Relaxed structures: P4mm PbTiO3(100) on I41/a BaMoO4(001)

2 cells of PbTiO3(100) on 1 of BaMoO4(001), with [01-1] along [100]; the film is strained by +1.4% and −4.4% in the plane and +1.2% along its normal. The learned potential PET-MAD placed the film on the substrate, for up to three pairs of terminations. DFT then relaxed up to 6 Å on each side of the interface, with the rest of the substrate held and the rest of the film rigid, and the same atoms of each slab alone.

The interface (6 Ba, 6 Mo, 54 O, 10 Pb and 10 Ti atoms), relaxed in r2SCAN+rVV10:
86
Lattice="5.5882 0 0 0 5.5882 0 0 0 50.4" pbc="T T F"
O 4.354 2.029 6.628
O 1.219 3.564 6.627
Mo 5.584 2.792 7.619
Ba 2.793 5.587 7.564
O 0.779 1.482 8.557
O 4.805 4.098 8.566
O 3.495 1.492 9.729
O 2.093 4.094 9.729
Ba 5.588 0.001 10.708
Mo 2.795 2.794 10.711
O 1.496 2.102 11.702
O 4.093 3.486 11.702
O 4.093 0.692 12.873
O 1.496 4.896 12.873
Mo 2.794 0 13.866
Ba 0 2.794 13.866
O 2.102 1.299 14.858
O 3.486 4.29 14.858
O 4.896 1.299 16.029
O 0.692 4.29 16.029
Mo 0 0 17.022
Ba 2.794 2.794 17.022
O 1.299 0.692 18.015
O 4.29 4.896 18.015
O 4.29 2.102 19.186
O 1.299 3.486 19.186
Ba 2.843 0.006 20.162
Mo 0.018 2.756 20.184
O 0.65 1.382 21.121
O 4.839 3.981 21.216
O 1.95 3.822 21.947
O 3.484 1.39 22.58
Mo 2.608 2.792 23.208
Ba 0.112 5.414 23.425
O 1.165 2.242 24.099
O 3.579 3.922 24.182
O 4.929 0.359 25.878
O 2.115 0.256 25.981
Ti 0.834 1.952 26.249
Ti 3.55 4.739 26.193
O 5.077 3.158 26.297
O 2.251 3.102 26.403
Pb 3.634 2.003 28.048
Pb 0.788 4.728 28.004
O 0.798 1.577 28.096
O 3.657 4.671 28.07
O 2.257 3.11 30
O 5.029 3.127 29.999
O 2.222 0.329 30.097
O 5.045 0.33 30.133
Ti 0.81 1.918 30.068
Ti 3.602 4.751 30.072
O 0.879 1.681 32.016
Pb 3.522 2.06 32.017
O 3.673 4.476 32.016
Pb 0.728 4.854 32.017
O 2.223 0.296 33.987
O 5.077 0.295 33.985
Ti 0.799 1.937 33.984
O 2.283 3.089 33.985
O 5.017 3.09 33.987
Ti 3.593 4.731 33.984
O 0.879 1.681 35.957
Pb 3.522 2.06 35.958
O 3.673 4.476 35.957
Pb 0.728 4.854 35.958
O 2.223 0.296 37.928
O 5.077 0.295 37.927
Ti 0.799 1.937 37.925
O 2.283 3.089 37.927
O 5.017 3.09 37.928
Ti 3.593 4.731 37.925
Pb 3.566 2.071 39.849
Pb 0.772 4.865 39.849
O 0.862 1.673 39.875
O 3.656 4.467 39.875
O 2.19 0.288 41.875
O 5.09 0.284 41.883
Ti 0.798 1.924 41.904
O 2.296 3.078 41.883
O 4.984 3.082 41.875
Ti 3.592 4.718 41.904
Pb 3.511 2.195 43.724
Pb 0.717 4.989 43.724
O 0.885 1.67 43.763
O 3.679 4.464 43.763

The strained slab of P4mm PbTiO3(100) alone (30 O, 10 Pb and 10 Ti atoms), relaxed in r2SCAN+rVV10:
50
Lattice="5.5882 0 0 0 5.5882 0 0 0 30.72" pbc="T T F"
O 2.259 0.295 6.545
O 5.053 3.089 6.545
O 5.055 0.294 6.55
O 2.26 3.089 6.552
Ti 0.855 1.897 6.679
Ti 3.649 4.691 6.679
Pb 3.637 1.944 8.35
Pb 0.843 4.738 8.349
O 0.866 1.7 8.495
O 3.661 4.494 8.495
O 2.257 0.306 10.464
O 5.076 0.3 10.486
Ti 0.838 1.924 10.505
O 2.283 3.093 10.486
O 5.052 3.102 10.464
Ti 3.632 4.718 10.505
O 0.906 1.661 12.432
Pb 3.549 2.04 12.433
O 3.7 4.455 12.432
Pb 0.755 4.834 12.433
O 2.25 0.276 14.403
O 5.103 0.274 14.402
Ti 0.825 1.916 14.4
O 2.309 3.068 14.402
O 5.044 3.07 14.403
Ti 3.619 4.71 14.4
O 0.906 1.661 16.374
Pb 3.549 2.04 16.374
O 3.7 4.455 16.374
Pb 0.755 4.834 16.374
O 2.25 0.276 18.344
O 5.103 0.274 18.343
Ti 0.825 1.916 18.342
O 2.309 3.068 18.343
O 5.044 3.07 18.344
Ti 3.619 4.71 18.342
O 0.888 1.652 20.292
Pb 3.592 2.05 20.266
O 3.682 4.446 20.292
Pb 0.798 4.844 20.266
O 2.216 0.268 22.291
O 5.116 0.264 22.299
Ti 0.825 1.903 22.32
O 2.322 3.058 22.299
O 5.01 3.062 22.291
Ti 3.619 4.697 22.32
Pb 3.537 2.175 24.14
Pb 0.743 4.969 24.14
O 0.912 1.65 24.179
O 3.706 4.444 24.179

The interface (6 Ba, 6 Mo, 54 O, 10 Pb and 10 Ti atoms), relaxed in r2SCAN+rVV10:
86
Lattice="5.5882 0 0 0 5.5882 0 0 0 51.2" pbc="T T F"
O 4.354 2.029 6.806
O 1.219 3.564 6.805
Ba 2.793 5.587 7.741
Mo 5.584 2.792 7.796
O 0.779 1.482 8.735
O 4.805 4.098 8.744
O 3.495 1.492 9.906
O 2.093 4.094 9.906
Ba 5.588 0.001 10.886
Mo 2.795 2.794 10.889
O 1.496 2.102 11.879
O 4.093 3.486 11.879
O 4.093 0.692 13.05
O 1.496 4.896 13.05
Mo 2.794 0 14.043
Ba 0 2.794 14.043
O 2.102 1.299 15.036
O 3.486 4.29 15.036
O 4.896 1.299 16.207
O 0.692 4.29 16.207
Mo 0 0 17.2
Ba 2.794 2.794 17.2
O 1.299 0.692 18.192
O 4.29 4.896 18.192
O 4.29 2.102 19.363
O 1.299 3.486 19.363
Ba 2.78 5.585 20.331
Mo 5.583 2.806 20.36
O 4.897 4.117 21.341
O 0.729 1.544 21.37
O 3.597 1.54 22.343
O 2.053 4.181 22.556
Mo 2.862 2.805 23.353
Ba 5.577 0.07 23.602
O 4.194 3.456 24.312
O 1.693 1.984 24.376
O 5.476 5.485 26.625
Pb 5.339 3.115 26.691
Pb 2.643 0.444 26.782
O 2.987 2.729 26.793
O 1.3 1.463 28.524
Ti 5.516 0.133 28.55
O 4.018 1.18 28.639
Ti 2.736 2.989 28.614
O 1.516 4.326 28.575
O 4.371 4.013 28.671
Pb 2.694 0.28 30.634
O 2.805 2.715 30.608
Pb 5.494 3.083 30.645
O 0.029 5.521 30.6
Ti 5.536 0.18 32.56
O 1.432 1.332 32.562
O 4.166 1.333 32.563
Ti 2.742 2.974 32.56
O 1.372 4.128 32.563
O 4.226 4.126 32.562
Pb 2.671 0.303 34.534
O 2.822 2.719 34.534
Pb 5.465 3.097 34.534
O 0.028 5.513 34.534
Ti 5.536 0.18 36.502
O 1.432 1.332 36.503
O 4.166 1.333 36.504
Ti 2.742 2.974 36.502
O 1.372 4.128 36.504
O 4.226 4.126 36.503
Pb 2.671 0.303 38.476
O 2.822 2.719 38.475
Pb 5.465 3.097 38.476
O 0.028 5.513 38.475
Ti 5.546 0.183 40.4
O 1.408 1.35 40.415
O 4.171 1.357 40.435
Ti 2.752 2.977 40.4
O 4.202 4.144 40.415
O 1.377 4.151 40.435
O 2.783 2.753 42.404
O 5.577 5.547 42.404
Pb 2.764 0.227 42.543
Pb 5.558 3.021 42.543
Ti 5.566 0.164 44.223
Ti 2.772 2.958 44.223
O 1.384 1.355 44.362
O 4.178 1.354 44.365
O 1.384 4.148 44.365
O 4.178 4.149 44.362

The strained slab of P4mm PbTiO3(100) alone (30 O, 10 Pb and 10 Ti atoms), relaxed in r2SCAN+rVV10:
50
Lattice="5.5882 0 0 0 5.5882 0 0 0 30.72" pbc="T T F"
Pb 2.889 0.398 6.539
Pb 5.433 3.192 6.537
O 3.055 2.715 6.554
O 5.277 5.506 6.552
O 1.201 1.572 8.321
O 1.555 4.372 8.31
Ti 5.555 0.183 8.397
Ti 2.76 2.977 8.397
O 3.932 1.14 8.5
O 4.407 3.935 8.5
O 2.771 2.729 10.413
O 0.015 5.518 10.414
Pb 2.725 0.274 10.462
Pb 5.508 3.066 10.468
Ti 5.527 0.183 12.377
O 1.423 1.335 12.378
O 4.157 1.337 12.38
Ti 2.732 2.977 12.377
O 1.363 4.131 12.38
O 4.217 4.129 12.378
Pb 2.662 0.306 14.351
O 2.813 2.722 14.35
Pb 5.456 3.101 14.351
O 0.019 5.516 14.35
Ti 5.527 0.183 16.318
O 1.423 1.335 16.32
O 4.157 1.337 16.321
Ti 2.732 2.977 16.318
O 1.363 4.131 16.321
O 4.217 4.129 16.32
Pb 2.662 0.306 18.292
O 2.813 2.722 18.291
Pb 5.456 3.101 18.292
O 0.019 5.516 18.291
Ti 5.537 0.186 20.217
O 1.399 1.353 20.231
Ti 2.743 2.981 20.217
O 4.193 4.147 20.231
O 4.162 1.36 20.252
O 1.368 4.154 20.252
O 2.774 2.756 22.22
O 5.568 5.551 22.22
Pb 2.755 0.23 22.359
Pb 5.549 3.024 22.359
Ti 5.557 0.167 24.04
Ti 2.763 2.961 24.04
O 1.375 1.358 24.178
O 4.169 1.357 24.182
O 1.375 4.152 24.182
O 4.169 4.152 24.178
